Relaxed surfaces of Nb6PdAu (Pm-3)

Miller indices refer to the conventional cell with roughly a = 5.2 Å. A slab's termination, or an adsorbate's site, needn't be the most stable one. Unless it was free, the lattice is the bulk crystal's, which may come from another functional.

A (111) slab (6 Au, 36 Nb and 6 Pd atoms), relaxed in r2SCAN:
48
Lattice="7.3486 0 0 0 12.7282 0 0 0 23.7802" pbc="T T F"
Pd 7.346 0.005 7.763
Nb 3.019 0.557 8.305
Nb 5.377 2.291 8.304
Nb 2.669 3.411 8.318
Nb 6.699 6.971 8.345
Nb 1.606 8.724 8.335
Nb 6.341 9.862 8.326
Au 7.345 4.267 8.832
Au 3.675 10.571 8.839
Nb 5.443 0.075 9.645
Nb 1.034 1.602 9.65
Nb 4.531 4.681 9.628
Nb 1.801 6.461 9.638
Nb 4.679 7.936 9.631
Nb 0.881 11.055 9.654
Pd 3.692 2.113 10.554
Pd 7.332 8.496 10.593
Nb 6.396 2.658 11.086
Nb 1.864 4.237 11.068
Nb 6.431 5.866 11.085
Nb 2.735 8.994 11.092
Nb 5.524 10.576 11.108
Nb 2.771 12.216 11.089
Au 0 0 11.89
Au 3.674 6.364 11.89
Nb 4.578 0.512 12.691
Nb 1.825 2.152 12.673
Nb 4.613 3.734 12.689
Nb 0.918 6.862 12.696
Nb 5.485 8.492 12.712
Nb 0.953 10.07 12.694
Pd 0.016 4.233 13.187
Pd 3.657 10.615 13.226
Nb 6.467 1.674 14.126
Nb 2.67 4.792 14.149
Nb 5.547 6.267 14.142
Nb 6.314 11.126 14.13
Nb 1.905 12.653 14.136
Nb 2.818 8.047 14.152
Au 3.673 2.157 14.941
Au 0.004 8.461 14.948
Nb 5.743 4.004 15.445
Nb 0.649 5.757 15.435
Nb 1.007 2.866 15.454
Nb 4.68 9.317 15.462
Nb 1.972 10.437 15.476
Nb 4.33 12.171 15.475
Pd 0.002 12.724 16.018

A (111) slab with H added as an adsorbate (6 Au, 1 H, 36 Nb and 6 Pd atoms), relaxed in r2SCAN with the first 31 atoms held:
49
Lattice="7.3486 0 0 0 12.7282 0 0 0 23.7802" pbc="T T F"
Pd 7.346 0.005 6.513
Nb 3.019 0.557 7.055
Nb 5.377 2.291 7.054
Nb 2.669 3.411 7.068
Nb 6.699 6.971 7.095
Nb 1.606 8.724 7.085
Nb 6.341 9.862 7.076
Au 7.345 4.267 7.582
Au 3.675 10.571 7.589
Nb 5.443 0.075 8.395
Nb 1.034 1.602 8.4
Nb 4.531 4.681 8.378
Nb 1.801 6.461 8.388
Nb 4.679 7.936 8.381
Nb 0.881 11.055 8.404
Pd 3.692 2.113 9.304
Pd 7.332 8.496 9.343
Nb 6.396 2.658 9.836
Nb 1.864 4.237 9.818
Nb 6.431 5.866 9.835
Nb 2.735 8.994 9.842
Nb 2.771 12.216 9.839
Nb 5.524 10.576 9.858
Au 0 0 10.64
Au 3.674 6.364 10.64
Nb 4.578 0.512 11.441
Nb 1.825 2.152 11.423
Nb 4.613 3.734 11.439
Nb 0.918 6.862 11.446
Nb 0.953 10.07 11.444
Nb 5.485 8.492 11.462
Pd 0.011 4.231 11.937
Pd 3.661 10.616 11.975
Nb 6.48 1.675 12.899
Nb 2.664 4.808 12.918
Nb 5.543 6.256 12.909
Nb 2.812 8.05 12.891
Nb 6.312 11.118 12.878
Nb 1.911 12.658 12.881
Au 3.663 2.165 13.67
Au 0.011 8.448 13.689
Nb 1.002 2.894 14.229
Nb 5.725 4.012 14.229
Nb 0.631 5.755 14.225
Nb 4.678 9.317 14.219
Nb 1.982 10.435 14.229
Nb 4.332 12.166 14.23
Pd 7.347 12.693 14.769
H 0.021 4.223 15.444

A (111) slab with H added as an adsorbate (6 Au, 1 H, 36 Nb and 6 Pd atoms), relaxed in r2SCAN with the first 31 atoms held:
49
Lattice="7.3486 0 0 0 12.7282 0 0 0 23.7802" pbc="T T F"
Pd 7.346 0.005 6.513
Nb 3.019 0.557 7.055
Nb 5.377 2.291 7.054
Nb 2.669 3.411 7.068
Nb 6.699 6.971 7.095
Nb 1.606 8.724 7.085
Nb 6.341 9.862 7.076
Au 7.345 4.267 7.582
Au 3.675 10.571 7.589
Nb 5.443 0.075 8.395
Nb 1.034 1.602 8.4
Nb 4.531 4.681 8.378
Nb 1.801 6.461 8.388
Nb 4.679 7.936 8.381
Nb 0.881 11.055 8.404
Pd 3.692 2.113 9.304
Pd 7.332 8.496 9.343
Nb 6.396 2.658 9.836
Nb 1.864 4.237 9.818
Nb 6.431 5.866 9.835
Nb 2.735 8.994 9.842
Nb 2.771 12.216 9.839
Nb 5.524 10.576 9.858
Au 0 0 10.64
Au 3.674 6.364 10.64
Nb 4.578 0.512 11.441
Nb 1.825 2.152 11.423
Nb 4.613 3.734 11.439
Nb 0.918 6.862 11.446
Nb 0.953 10.07 11.444
Nb 5.485 8.492 11.462
Pd 0.014 4.232 11.937
Pd 3.663 10.616 11.975
Nb 6.477 1.675 12.876
Nb 2.645 4.836 12.9
Nb 5.521 6.236 12.895
Nb 2.86 8.04 12.909
Nb 6.318 11.134 12.891
Nb 1.904 12.645 12.883
Au 3.664 2.166 13.686
Au 0.01 8.453 13.688
H 3.679 6.37 13.791
Nb 1.022 2.873 14.206
Nb 5.744 3.951 14.206
Nb 0.57 5.746 14.196
Nb 4.716 9.371 14.217
Nb 1.987 10.422 14.22
Nb 4.324 12.201 14.226
Pd 0.014 0.011 14.773

A (111) slab with CO added as an adsorbate (6 Au, 1 C, 36 Nb, 1 O and 6 Pd atoms), relaxed in r2SCAN with the first 31 atoms held:
50
Lattice="7.3486 0 0 0 12.7282 0 0 0 23.7802" pbc="T T F"
Pd 7.346 0.005 6.513
Nb 3.019 0.557 7.055
Nb 5.377 2.291 7.054
Nb 2.669 3.411 7.068
Nb 6.699 6.971 7.095
Nb 1.606 8.724 7.085
Nb 6.341 9.862 7.076
Au 7.345 4.267 7.582
Au 3.675 10.571 7.589
Nb 5.443 0.075 8.395
Nb 1.034 1.602 8.4
Nb 4.531 4.681 8.378
Nb 1.801 6.461 8.388
Nb 4.679 7.936 8.381
Nb 0.881 11.055 8.404
Pd 3.692 2.113 9.304
Pd 7.332 8.496 9.343
Nb 6.396 2.658 9.836
Nb 1.864 4.237 9.818
Nb 6.431 5.866 9.835
Nb 2.735 8.994 9.842
Nb 2.771 12.216 9.839
Nb 5.524 10.576 9.858
Au 0 0 10.64
Au 3.674 6.364 10.64
Nb 4.578 0.512 11.441
Nb 1.825 2.152 11.423
Nb 4.613 3.734 11.439
Nb 0.918 6.862 11.446
Nb 0.953 10.07 11.444
Nb 5.485 8.492 11.462
Pd 0.016 4.237 11.944
Pd 3.636 10.62 12.048
Nb 6.463 1.686 12.855
Nb 2.666 4.776 12.898
Nb 5.542 6.28 12.881
Nb 2.829 8.001 12.903
Nb 6.303 11.137 12.89
Nb 1.888 12.667 12.889
Au 3.663 2.114 13.676
Au 0.049 8.48 13.669
Nb 1 2.874 14.216
Nb 5.725 3.991 14.202
Nb 0.619 5.755 14.198
Nb 4.727 9.21 14.263
Nb 1.983 10.456 14.369
Nb 4.408 12.236 14.358
Pd 0.037 0.052 14.777
C 3.56 10.577 15.565
O 4.749 10.798 16.035

A (111) slab with CO added as an adsorbate (6 Au, 1 C, 36 Nb, 1 O and 6 Pd atoms), relaxed in r2SCAN with the first 31 atoms held:
50
Lattice="7.3486 0 0 0 12.7282 0 0 0 23.7802" pbc="T T F"
Pd 7.346 0.005 6.513
Nb 3.019 0.557 7.055
Nb 5.377 2.291 7.054
Nb 2.669 3.411 7.068
Nb 6.699 6.971 7.095
Nb 1.606 8.724 7.085
Nb 6.341 9.862 7.076
Au 7.345 4.267 7.582
Au 3.675 10.571 7.589
Nb 5.443 0.075 8.395
Nb 1.034 1.602 8.4
Nb 4.531 4.681 8.378
Nb 1.801 6.461 8.388
Nb 4.679 7.936 8.381
Nb 0.881 11.055 8.404
Pd 3.692 2.113 9.304
Pd 7.332 8.496 9.343
Nb 6.396 2.658 9.836
Nb 1.864 4.237 9.818
Nb 6.431 5.866 9.835
Nb 2.735 8.994 9.842
Nb 2.771 12.216 9.839
Nb 5.524 10.576 9.858
Au 0 0 10.64
Au 3.674 6.364 10.64
Nb 4.578 0.512 11.441
Nb 1.825 2.152 11.423
Nb 4.613 3.734 11.439
Nb 0.918 6.862 11.446
Nb 0.953 10.07 11.444
Nb 5.485 8.492 11.462
Pd 0.01 4.273 11.951
Pd 3.673 10.607 11.995
Nb 6.463 1.679 12.883
Nb 2.801 8.019 12.907
Nb 6.336 11.128 12.871
Nb 1.9 12.651 12.879
Nb 2.699 4.853 12.965
Nb 5.471 6.313 13.079
Au 3.64 2.147 13.661
Au 0.046 8.476 13.674
Nb 0.966 2.862 14.223
Nb 5.715 3.988 14.207
C 3.451 6.267 14.211
Nb 2.022 10.513 14.244
Nb 4.386 12.198 14.246
Nb 0.667 5.728 14.255
Nb 4.703 9.316 14.254
O 4.2 7.227 14.758
Pd 7.342 12.711 14.787

A (111) slab (6 Au, 36 Nb and 6 Pd atoms), relaxed in HSE06+D4 with the first 31 atoms held:
48
Lattice="7.3486 0 0 0 12.7282 0 0 0 23.7802" pbc="T T F"
Pd 7.346 0.005 6.513
Nb 3.019 0.557 7.055
Nb 5.377 2.291 7.054
Nb 2.669 3.411 7.068
Nb 6.699 6.971 7.095
Nb 1.606 8.724 7.085
Nb 6.341 9.862 7.076
Au 7.345 4.267 7.582
Au 3.675 10.571 7.589
Nb 5.443 0.075 8.395
Nb 1.034 1.602 8.4
Nb 4.531 4.681 8.378
Nb 1.801 6.461 8.388
Nb 4.679 7.936 8.381
Nb 0.881 11.055 8.404
Pd 3.692 2.113 9.304
Pd 7.332 8.496 9.343
Nb 6.396 2.658 9.836
Nb 1.864 4.237 9.818
Nb 6.431 5.866 9.835
Nb 2.735 8.994 9.842
Nb 2.771 12.216 9.839
Nb 5.524 10.576 9.858
Au 0 0 10.64
Au 3.674 6.364 10.64
Nb 4.578 0.512 11.441
Nb 1.825 2.152 11.423
Nb 4.613 3.734 11.439
Nb 0.918 6.862 11.446
Nb 0.953 10.07 11.444
Nb 5.485 8.492 11.462
Pd 0.019 4.227 11.89
Pd 3.658 10.62 11.929
Nb 6.468 1.686 12.837
Nb 5.581 6.252 12.836
Nb 6.303 11.122 12.847
Nb 1.913 12.645 12.839
Nb 2.65 4.777 12.852
Nb 2.823 8.074 12.855
Au 3.677 2.154 13.651
Au 0.007 8.466 13.657
Nb 5.765 4.009 14.148
Nb 0.667 5.741 14.133
Nb 0.997 2.867 14.153
Nb 4.664 9.324 14.163
Nb 1.989 10.446 14.179
Nb 4.324 12.151 14.177
Pd 0.015 12.726 14.727

A (111) slab with CO added as an adsorbate (6 Au, 1 C, 36 Nb, 1 O and 6 Pd atoms), relaxed in HSE06+D4 with the first 31 atoms held:
50
Lattice="7.3486 0 0 0 12.7282 0 0 0 23.7802" pbc="T T F"
Pd 7.346 0.005 6.513
Nb 3.019 0.557 7.055
Nb 5.377 2.291 7.054
Nb 2.669 3.411 7.068
Nb 6.699 6.971 7.095
Nb 1.606 8.724 7.085
Nb 6.341 9.862 7.076
Au 7.345 4.267 7.582
Au 3.675 10.571 7.589
Nb 5.443 0.075 8.395
Nb 1.034 1.602 8.4
Nb 4.531 4.681 8.378
Nb 1.801 6.461 8.388
Nb 4.679 7.936 8.381
Nb 0.881 11.055 8.404
Pd 3.692 2.113 9.304
Pd 7.332 8.496 9.343
Nb 6.396 2.658 9.836
Nb 1.864 4.237 9.818
Nb 6.431 5.866 9.835
Nb 2.735 8.994 9.842
Nb 2.771 12.216 9.839
Nb 5.524 10.576 9.858
Au 0 0 10.64
Au 3.674 6.364 10.64
Nb 4.578 0.512 11.441
Nb 1.825 2.152 11.423
Nb 4.613 3.734 11.439
Nb 0.918 6.862 11.446
Nb 0.953 10.07 11.444
Nb 5.485 8.492 11.462
Pd 0.018 4.23 11.899
Pd 3.632 10.633 11.999
Nb 6.46 1.702 12.817
Nb 2.644 4.754 12.849
Nb 5.579 6.267 12.825
Nb 2.83 8.016 12.857
Nb 6.297 11.129 12.856
Nb 1.886 12.671 12.861
Au 3.661 2.114 13.631
Au 0.052 8.492 13.629
Nb 0.637 5.74 14.147
Nb 0.983 2.882 14.175
Nb 5.749 4.001 14.152
Nb 4.705 9.214 14.203
Nb 2.001 10.471 14.313
Nb 4.408 12.228 14.295
Pd 0.026 0.055 14.743
C 3.58 10.586 15.479
O 4.77 10.794 15.937

A (211) slab with H added as an adsorbate (4 Au, 1 H, 24 Nb and 4 Pd atoms), relaxed in RPBE with the first 16 atoms held:
33
Lattice="7.4177 0 0 0 9.0847 0 0 0 22.2862" pbc="T T F"
Nb 0.994 2.465 6.437
Nb 6.4 6.971 6.43
Au 3.75 1.367 6.666
Nb 5.735 3.564 6.768
Pd 3.657 5.929 6.761
Nb 1.722 8.114 6.773
Nb 6.622 0.783 7.309
Nb 0.796 5.325 7.317
Nb 2.753 3.715 8.172
Nb 4.668 8.25 8.218
Nb 1.799 0.772 8.79
Nb 5.625 5.295 8.764
Pd 0.007 3.06 9.007
Au 0 7.604 9.013
Nb 4.69 2.255 9.315
Nb 2.753 6.834 9.32
Nb 6.441 0.78 10.461
Nb 0.942 5.27 10.471
Au 3.7 4.509 10.78
Pd 3.697 9.057 10.778
Nb 1.905 2.259 11.013
Nb 5.497 6.833 11.01
Nb 6.434 3.839 11.564
Nb 0.951 8.382 11.616
Nb 4.466 2.246 12.517
Nb 2.924 6.79 12.47
Nb 1.959 4.016 13.014
Pd 0.056 6.183 13.019
Nb 5.377 8.573 13.009
Au 7.361 1.663 13.117
Nb 2.661 0.52 13.347
Nb 4.805 5.199 13.331
H 3.757 3.545 13.937

A (211) slab with H added as an adsorbate (4 Au, 1 H, 24 Nb and 4 Pd atoms), relaxed in RPBE with the first 16 atoms held:
33
Lattice="7.4177 0 0 0 9.0847 0 0 0 22.2862" pbc="T T F"
Nb 0.994 2.465 6.437
Nb 6.4 6.971 6.43
Au 3.75 1.367 6.666
Nb 5.735 3.564 6.768
Pd 3.657 5.929 6.761
Nb 1.722 8.114 6.773
Nb 6.622 0.783 7.309
Nb 0.796 5.325 7.317
Nb 2.753 3.715 8.172
Nb 4.668 8.25 8.218
Nb 1.799 0.772 8.79
Nb 5.625 5.295 8.764
Pd 0.007 3.06 9.007
Au 0 7.604 9.013
Nb 4.69 2.255 9.315
Nb 2.753 6.834 9.32
Nb 6.438 0.785 10.456
Nb 0.936 5.279 10.47
Au 3.695 4.501 10.798
Pd 3.718 9.06 10.806
Nb 1.905 2.253 10.99
Nb 5.496 6.821 10.993
Nb 6.441 3.862 11.579
Nb 0.934 8.388 11.61
Nb 4.502 2.235 12.503
Nb 2.873 6.789 12.456
Nb 1.927 3.944 13.012
Au 7.34 1.63 13.107
Pd 0.117 6.164 13.082
Nb 5.404 8.411 13.101
Nb 2.731 0.553 13.345
Nb 4.77 5.275 13.337
H 5.848 6.774 14.219

A (211) slab with CO added as an adsorbate (4 Au, 1 C, 24 Nb, 1 O and 4 Pd atoms), relaxed in RPBE with the first 16 atoms held:
34
Lattice="7.4177 0 0 0 9.0847 0 0 0 22.2862" pbc="T T F"
Nb 0.994 2.465 6.437
Nb 6.4 6.971 6.43
Au 3.75 1.367 6.666
Nb 5.735 3.564 6.768
Pd 3.657 5.929 6.761
Nb 1.722 8.114 6.773
Nb 6.622 0.783 7.309
Nb 0.796 5.325 7.317
Nb 2.753 3.715 8.172
Nb 4.668 8.25 8.218
Nb 1.799 0.772 8.79
Nb 5.625 5.295 8.764
Pd 0.007 3.06 9.007
Au 0 7.604 9.013
Nb 4.69 2.255 9.315
Nb 2.753 6.834 9.32
Nb 6.452 0.805 10.443
Nb 0.931 5.239 10.418
Au 3.733 4.52 10.832
Pd 3.742 9.069 10.853
Nb 1.965 2.265 10.981
Nb 5.523 6.833 11.016
Nb 6.449 3.873 11.576
Nb 0.934 8.413 11.561
Nb 2.792 6.791 12.416
Nb 4.556 2.248 12.538
Nb 2.035 3.866 13.047
Pd 0.138 6.074 12.952
Au 0.037 1.665 13.08
Nb 5.57 8.542 13.132
Nb 2.781 0.416 13.467
Nb 4.693 5.555 13.515
C 3.774 7.705 14.158
O 4.935 7.258 14.8

A (211) slab with CO added as an adsorbate (4 Au, 1 C, 24 Nb, 1 O and 4 Pd atoms), relaxed in RPBE with the first 16 atoms held:
34
Lattice="7.4177 0 0 0 9.0847 0 0 0 22.2862" pbc="T T F"
Nb 0.994 2.465 6.437
Nb 6.4 6.971 6.43
Au 3.75 1.367 6.666
Nb 5.735 3.564 6.768
Pd 3.657 5.929 6.761
Nb 1.722 8.114 6.773
Nb 6.622 0.783 7.309
Nb 0.796 5.325 7.317
Nb 2.753 3.715 8.172
Nb 4.668 8.25 8.218
Nb 1.799 0.772 8.79
Nb 5.625 5.295 8.764
Pd 0.007 3.06 9.007
Au 0 7.604 9.013
Nb 4.69 2.255 9.315
Nb 2.753 6.834 9.32
Nb 6.458 0.786 10.444
Nb 0.939 5.252 10.439
Au 3.72 4.534 10.801
Pd 3.724 9.075 10.862
Nb 1.968 2.284 10.969
Nb 5.502 6.829 11.025
Nb 0.967 8.365 11.536
Nb 6.449 3.876 11.581
Nb 2.808 6.813 12.447
Nb 4.549 2.261 12.505
Au 0.026 1.626 13.048
Nb 2.059 3.905 13.039
Pd 0.125 6.13 12.983
Nb 5.541 8.498 13.156
Nb 4.703 5.309 13.412
Nb 2.752 0.461 13.502
C 3.727 7.959 14.287
O 4.708 7.155 14.744

A (211) slab (4 Au, 24 Nb and 4 Pd atoms), relaxed in RPBE with the first 16 atoms held:
32
Lattice="7.4177 0 0 0 9.0847 0 0 0 22.2862" pbc="T T F"
Nb 0.994 2.465 6.437
Nb 6.4 6.971 6.43
Au 3.75 1.367 6.666
Nb 5.735 3.564 6.768
Pd 3.657 5.929 6.761
Nb 1.722 8.114 6.773
Nb 6.622 0.783 7.309
Nb 0.796 5.325 7.317
Nb 2.753 3.715 8.172
Nb 4.668 8.25 8.218
Nb 1.799 0.772 8.79
Nb 5.625 5.295 8.764
Pd 0.007 3.06 9.007
Au 0 7.604 9.013
Nb 4.69 2.255 9.315
Nb 2.753 6.834 9.32
Nb 6.44 0.778 10.475
Nb 0.955 5.28 10.471
Au 3.708 4.509 10.775
Pd 3.705 9.052 10.781
Nb 1.913 2.256 10.994
Nb 5.499 6.82 11.017
Nb 6.456 3.861 11.567
Nb 0.958 8.392 11.613
Nb 4.504 2.246 12.486
Nb 2.911 6.79 12.479
Nb 1.982 3.999 13.012
Pd 0.038 6.189 13.026
Nb 5.396 8.549 13.017
Au 7.381 1.665 13.121
Nb 2.712 0.578 13.347
Nb 4.723 5.149 13.356

A (111) slab (6 Au, 36 Nb and 6 Pd atoms), relaxed in RPBE:
48
Lattice="7.4177 0 0 0 12.8478 0 0 0 23.8647" pbc="T T F"
Pd -0.001 0.01 7.734
Nb 3.054 0.576 8.322
Nb 5.411 2.317 8.32
Nb 2.699 3.441 8.334
Nb 6.406 9.938 8.342
Nb 6.766 7.039 8.356
Nb 1.618 8.8 8.352
Au 7.415 4.305 8.824
Au 3.709 10.674 8.832
Nb 5.5 0.081 9.666
Nb 1.045 1.61 9.672
Nb 4.571 4.721 9.659
Nb 1.816 6.526 9.671
Nb 4.73 8.011 9.66
Nb 0.881 11.159 9.675
Pd 3.723 2.131 10.59
Pd 7.404 8.575 10.627
Nb 6.455 2.684 11.113
Nb 1.878 4.27 11.098
Nb 6.497 5.922 11.112
Nb 2.76 9.085 11.123
Nb 5.575 10.674 11.136
Nb 2.799 12.329 11.119
Au 0 0 11.932
Au 3.709 6.424 11.932
Nb 4.619 0.519 12.746
Nb 1.843 2.174 12.729
Nb 4.658 3.762 12.742
Nb 0.921 6.926 12.753
Nb 5.54 8.578 12.767
Nb 0.963 10.164 12.752
Pd 0.014 4.272 13.238
Pd 3.694 10.717 13.275
Nb 6.536 1.689 14.19
Nb 2.688 4.837 14.204
Nb 5.602 6.322 14.194
Nb 2.847 8.127 14.206
Nb 6.373 11.238 14.192
Nb 1.918 12.767 14.199
Au 3.709 2.174 15.033
Au 0.003 8.542 15.041
Nb 1.012 2.91 15.523
Nb 5.8 4.048 15.513
Nb 0.651 5.808 15.508
Nb 4.719 9.407 15.531
Nb 2.006 10.53 15.545
Nb 4.364 12.272 15.543
Pd 0.001 12.838 16.131

A (111) slab with H added as an adsorbate (6 Au, 1 H, 36 Nb and 6 Pd atoms), relaxed in RPBE with the first 25 atoms held:
49
Lattice="7.4177 0 0 0 12.8478 0 0 0 23.8647" pbc="T T F"
Pd -0.001 0.01 6.484
Nb 3.054 0.576 7.072
Nb 5.411 2.317 7.07
Nb 2.699 3.441 7.084
Nb 6.766 7.039 7.106
Nb 1.618 8.8 7.102
Nb 6.406 9.938 7.092
Au 7.415 4.305 7.574
Au 3.709 10.674 7.582
Nb 5.5 0.081 8.416
Nb 1.045 1.61 8.422
Nb 4.571 4.721 8.409
Nb 1.816 6.526 8.421
Nb 4.73 8.011 8.41
Nb 0.881 11.159 8.425
Pd 3.723 2.131 9.34
Pd 7.404 8.575 9.377
Nb 1.878 4.27 9.848
Nb 6.455 2.684 9.863
Nb 6.497 5.922 9.862
Nb 2.76 9.085 9.873
Nb 5.575 10.674 9.886
Nb 2.799 12.329 9.869
Au 0 0 10.682
Au 3.709 6.424 10.682
Nb 4.631 0.518 11.489
Nb 1.832 2.176 11.464
Nb 4.66 3.774 11.474
Nb 0.924 6.915 11.495
Nb 5.533 8.573 11.519
Nb 0.964 10.168 11.498
Pd 0.006 4.269 11.994
Pd 3.699 10.719 12.023
Nb 2.839 8.129 12.942
Nb 6.37 11.23 12.942
Nb 1.926 12.777 12.936
Nb 6.551 1.691 12.964
Nb 2.681 4.855 12.971
Nb 5.595 6.304 12.964
Au 3.701 2.187 13.739
Au 0.011 8.526 13.77
Nb 1.013 2.936 14.298
Nb 5.784 4.054 14.303
Nb 0.633 5.802 14.303
Nb 4.718 9.407 14.286
Nb 2.014 10.529 14.294
Nb 4.363 12.274 14.294
Pd 0.004 12.809 14.88
H 0.017 4.264 15.531

A (111) slab with H added as an adsorbate (6 Au, 1 H, 36 Nb and 6 Pd atoms), relaxed in RPBE with the first 25 atoms held:
49
Lattice="7.4177 0 0 0 12.8478 0 0 0 23.8647" pbc="T T F"
Pd -0.001 0.01 6.484
Nb 3.054 0.576 7.072
Nb 5.411 2.317 7.07
Nb 2.699 3.441 7.084
Nb 6.766 7.039 7.106
Nb 1.618 8.8 7.102
Nb 6.406 9.938 7.092
Au 7.415 4.305 7.574
Au 3.709 10.674 7.582
Nb 5.5 0.081 8.416
Nb 1.045 1.61 8.422
Nb 4.571 4.721 8.409
Nb 1.816 6.526 8.421
Nb 4.73 8.011 8.41
Nb 0.881 11.159 8.425
Pd 3.723 2.131 9.34
Pd 7.404 8.575 9.377
Nb 1.878 4.27 9.848
Nb 6.455 2.684 9.863
Nb 6.497 5.922 9.862
Nb 2.76 9.085 9.873
Nb 5.575 10.674 9.886
Nb 2.799 12.329 9.869
Au 0 0 10.682
Au 3.709 6.424 10.682
Nb 4.611 0.519 11.493
Nb 1.84 2.174 11.473
Nb 4.655 3.761 11.5
Nb 0.928 6.93 11.512
Nb 5.546 8.579 11.525
Nb 0.968 10.163 11.496
Pd 0.01 4.275 11.99
Pd 3.701 10.714 12.026
Nb 6.544 1.691 12.935
Nb 6.377 11.245 12.945
Nb 1.914 12.76 12.946
Nb 2.67 4.892 12.969
Nb 5.563 6.288 12.961
Nb 2.903 8.11 12.976
Au 3.696 2.183 13.775
Au 0.014 8.535 13.782
H 3.713 6.425 13.89
Nb 1.027 2.915 14.271
Nb 5.8 3.991 14.28
Nb 0.571 5.797 14.271
Nb 4.76 9.462 14.291
Nb 2.021 10.511 14.287
Nb 4.358 12.302 14.292
Pd 7.416 0.004 14.884

A (111) slab with CO added as an adsorbate (6 Au, 1 C, 36 Nb, 1 O and 6 Pd atoms), relaxed in RPBE with the first 25 atoms held:
50
Lattice="7.4177 0 0 0 12.8478 0 0 0 23.8647" pbc="T T F"
Pd -0.001 0.01 6.484
Nb 3.054 0.576 7.072
Nb 5.411 2.317 7.07
Nb 2.699 3.441 7.084
Nb 6.766 7.039 7.106
Nb 1.618 8.8 7.102
Nb 6.406 9.938 7.092
Au 7.415 4.305 7.574
Au 3.709 10.674 7.582
Nb 5.5 0.081 8.416
Nb 1.045 1.61 8.422
Nb 4.571 4.721 8.409
Nb 1.816 6.526 8.421
Nb 4.73 8.011 8.41
Nb 0.881 11.159 8.425
Pd 3.723 2.131 9.34
Pd 7.404 8.575 9.377
Nb 1.878 4.27 9.848
Nb 6.455 2.684 9.863
Nb 6.497 5.922 9.862
Nb 2.76 9.085 9.873
Nb 5.575 10.674 9.886
Nb 2.799 12.329 9.869
Au 0 0 10.682
Au 3.709 6.424 10.682
Nb 4.633 0.498 11.465
Nb 1.84 2.169 11.47
Nb 4.661 3.776 11.486
Nb 0.942 6.919 11.485
Nb 5.513 8.57 11.484
Nb 0.958 10.186 11.477
Pd 0.018 4.276 11.992
Pd 3.672 10.724 12.099
Nb 6.531 1.7 12.907
Nb 5.602 6.332 12.922
Nb 1.9 12.776 12.945
Nb 2.686 4.82 12.952
Nb 2.864 8.085 12.953
Nb 6.358 11.245 12.952
Au 3.707 2.118 13.741
Au 0.042 8.559 13.724
Nb 1.01 2.911 14.281
Nb 5.789 4.031 14.265
Nb 0.626 5.801 14.265
Nb 4.754 9.285 14.315
Nb 2.018 10.54 14.431
Nb 4.442 12.327 14.427
Pd 0.039 0.062 14.881
C 3.586 10.665 15.664
O 4.749 10.939 16.186

A (111) slab with CO added as an adsorbate (6 Au, 1 C, 36 Nb, 1 O and 6 Pd atoms), relaxed in RPBE with the first 25 atoms held:
50
Lattice="7.4177 0 0 0 12.8478 0 0 0 23.8647" pbc="T T F"
Pd -0.001 0.01 6.484
Nb 3.054 0.576 7.072
Nb 5.411 2.317 7.07
Nb 2.699 3.441 7.084
Nb 6.766 7.039 7.106
Nb 1.618 8.8 7.102
Nb 6.406 9.938 7.092
Au 7.415 4.305 7.574
Au 3.709 10.674 7.582
Nb 5.5 0.081 8.416
Nb 1.045 1.61 8.422
Nb 4.571 4.721 8.409
Nb 1.816 6.526 8.421
Nb 4.73 8.011 8.41
Nb 0.881 11.159 8.425
Pd 3.723 2.131 9.34
Pd 7.404 8.575 9.377
Nb 1.878 4.27 9.848
Nb 6.455 2.684 9.863
Nb 6.497 5.922 9.862
Nb 2.76 9.085 9.873
Nb 5.575 10.674 9.886
Nb 2.799 12.329 9.869
Au 0 0 10.682
Au 3.709 6.424 10.682
Nb 4.626 0.51 11.491
Nb 1.828 2.179 11.479
Nb 4.696 3.766 11.479
Nb 0.901 6.934 11.477
Nb 5.543 8.576 11.545
Nb 0.967 10.165 11.487
Pd 0.019 4.319 12.007
Pd 3.709 10.708 12.039
Nb 6.54 1.69 12.944
Nb 2.815 8.09 12.938
Nb 6.393 11.231 12.939
Nb 1.916 12.766 12.935
Nb 2.731 4.918 13.022
Nb 5.526 6.358 13.136
Au 3.684 2.168 13.733
Au 0.05 8.543 13.766
Nb 0.986 2.908 14.294
Nb 5.79 4.013 14.278
Nb 0.667 5.764 14.339
C 3.499 6.329 14.279
Nb 4.728 9.392 14.314
Nb 2.049 10.599 14.307
Nb 4.414 12.291 14.309
O 4.231 7.255 14.904
Pd 0.001 12.83 14.895
